Relaxed structures from a DFT study of one Co atom on free-standing monolayer h-BN with a four-atom hole (one B and its three neighbours)

They can include metastable forms and reference structures, such as a clean host or a free molecule. Learned potentials proposed many of the starting structures, and made any amorphous part.

A slab (B35CoN33, net moment 3 μB), relaxed in r2SCAN+rVV10:
69
Lattice="14.9964 0 0 -7.4982 12.9873 0 0 0 14" pbc="T T F"
B 2.372 0.03 0.019
B 4.943 0.016 0.019
B 7.491 0.003 0.019
N 12.683 1.336 0.019
N 7.511 1.446 0.019
N 10.064 1.426 0.019
N 2.427 1.486 0.019
N 4.97 1.46 0.019
B -1.052 2.113 0.019
B 11.355 2.102 0.019
B 1.133 2.16 0.019
B 3.712 2.186 0.019
B 6.242 2.164 0.019
B 8.784 2.151 0.019
N -1.211 3.563 0.019
N 1.228 3.606 0.02
N 3.738 3.623 0.02
N 6.251 3.608 0.02
N 8.771 3.593 0.019
N 11.295 3.558 0.019
B -2.47 4.299 0.019
B 0 4.348 0.02
B 2.485 4.331 0.02
B 4.996 4.333 0.02
B 7.509 4.322 0.019
B 10.027 4.303 0.019
N -2.501 5.758 0.019
N -0.014 5.785 0.02
N 2.485 5.779 0.02
N 4.991 5.775 0.02
N 7.498 5.768 0.019
N 10.001 5.758 0.019
B -1.267 6.506 0.019
B 1.237 6.506 0.02
B 3.738 6.499 0.02
B 6.243 6.492 0.019
B 8.745 6.497 0.019
B 11.24 6.497 0.019
N 1.229 7.949 0.019
N 3.736 7.946 0.019
N 6.229 7.937 0.019
N -3.782 7.952 0.018
N -1.279 7.952 0.019
N 8.719 7.951 0.019
B -2.537 8.682 0.018
B -0.027 8.673 0.019
B 2.482 8.663 0.019
B 4.99 8.668 0.019
B 7.461 8.677 0.019
B 9.956 8.696 0.018
N -2.55 10.13 0.018
N -0.029 10.118 0.018
N 2.482 10.106 0.018
N 4.99 10.12 0.018
N 7.426 10.139 0.019
N -5.076 10.15 0.018
B -1.289 10.842 0.018
B 1.23 10.831 0.018
B 3.734 10.813 0.018
B -3.816 10.86 0.018
B 6.195 10.924 0.018
B 8.658 10.915 0.018
N -3.832 12.306 0.019
N -1.281 12.286 0.019
N 1.261 12.274 0.019
N 3.807 12.254 0.019
Co -7.069 12.735 0.019
B 5.142 12.842 0.019
B 2.54 12.976 0.019

A slab (B35CoN33, net moment 3 μB), relaxed in r2SCAN+rVV10:
69
Lattice="14.9964 0 0 -7.4982 12.9873 0 0 0 14" pbc="T T F"
B 7.499 0.001 7
B 10.047 0.014 7.001
B 12.619 0.028 7.001
N 2.308 1.335 6.999
N 4.926 1.424 6.999
N 7.479 1.444 7
N 10.02 1.458 7.001
N 12.563 1.483 7.001
B 1.046 2.112 7
B 3.635 2.1 6.999
B 6.206 2.148 7
B -1.139 2.158 7.001
B 8.748 2.162 7.001
B 11.279 2.183 7.002
N -1.234 3.604 7.002
N 1.205 3.562 7
N 3.695 3.556 6.999
N 6.22 3.591 7
N 8.74 3.606 7.001
N 11.253 3.62 7.002
B -2.491 4.329 7.002
B -0.006 4.346 7.001
B 2.465 4.297 6.999
B 4.963 4.301 6.999
B 7.481 4.32 7
B 9.994 4.331 7.001
N -2.49 5.776 7.002
N 0.008 5.783 7.001
N 2.495 5.756 6.999
N 4.989 5.756 6.998
N 7.493 5.766 6.999
N 9.999 5.773 7.001
B -3.744 6.497 7.001
B -1.243 6.504 7.001
B 1.261 6.504 7
B 3.75 6.495 6.998
B 6.246 6.495 6.999
B 8.748 6.49 7
N -3.742 7.943 7
N -1.235 7.946 7.001
N 6.271 7.948 6.999
N 8.761 7.935 6.999
N 1.273 7.95 6.999
N 3.776 7.95 6.998
B -4.996 8.666 6.999
B -2.489 8.661 7
B 0.02 8.671 7
B 2.53 8.68 6.999
B 5.035 8.694 6.998
B 7.529 8.675 6.999
N -4.996 10.118 6.998
N -2.488 10.104 7
N 0.022 10.116 7
N 2.543 10.128 6.999
N 5.069 10.148 6.998
N 7.564 10.136 6.999
B -3.74 10.811 6.999
B -1.237 10.829 7
B 1.283 10.84 7
B -6.202 10.921 6.998
B 3.81 10.858 6.999
B 6.333 10.912 6.998
N -3.814 12.252 6.998
N -1.267 12.272 7
N 1.274 12.283 7.001
N 3.826 12.304 7.001
Co 7.063 12.733 6.998
B -5.149 12.84 6.998
B -2.546 12.974 6.999

A slab (B35CoN33, net moment 3 μB), relaxed in r2SCAN+rVV10:
69
Lattice="14.9964 0 0 -7.4982 12.9873 0 0 0 14" pbc="T T F"
Co 0 0.5 7.002
N 2.502 1.363 6.998
N 5.007 1.428 6.997
N 7.498 1.437 6.997
N 9.989 1.428 6.999
N 12.495 1.363 7.001
B 1.214 2.042 7
B 13.783 2.042 7.002
B 3.75 2.125 6.997
B 11.247 2.125 7.001
B 6.252 2.163 6.997
B 8.745 2.163 6.999
N -1.244 3.519 7.003
N 1.245 3.519 7.001
N 3.751 3.577 6.998
N 6.251 3.612 6.997
N 8.745 3.612 6.999
N 11.246 3.577 7.002
B 0 4.255 7.002
B 2.487 4.276 7
B 4.997 4.327 6.998
B 7.498 4.345 6.998
B 10 4.327 7.001
B 12.51 4.276 7.003
N -2.501 5.738 7.003
N 0.001 5.717 7.003
N 2.502 5.738 7
N 5.009 5.785 6.999
N 7.499 5.801 6.999
N 9.988 5.785 7.002
B -1.247 6.452 7.003
B 1.248 6.452 7.001
B 3.749 6.488 7
B 6.256 6.535 6.999
B 8.742 6.535 7.001
B 11.248 6.488 7.003
N -3.761 7.945 7.003
N -1.25 7.906 7.003
N 1.251 7.906 7.001
N 3.763 7.945 7
N 6.268 8.006 7
N 8.73 8.005 7.001
B -2.497 8.639 7.002
B 0.001 8.63 7.002
B 2.498 8.64 7.001
B -5.009 8.7 7.002
B 5.011 8.701 7
B 7.499 8.785 7.001
N -2.495 10.085 7.001
N 0.001 10.08 7.001
N 2.496 10.086 7
N -5.017 10.159 7.001
N 5.019 10.16 7.001
N 7.499 10.318 7.001
B -3.732 10.816 7.001
B -1.245 10.808 7
B 1.246 10.808 7
B 3.733 10.817 7
B -6.193 11.021 7.001
B 6.195 11.023 7.001
N -3.761 12.25 6.999
N -1.251 12.252 6.998
N 1.251 12.252 6.999
N 3.761 12.251 7
B -5.06 12.891 6.999
B 5.061 12.892 7.001
B -2.504 12.977 6.998
B 0 12.978 6.998
B 2.505 12.977 6.999
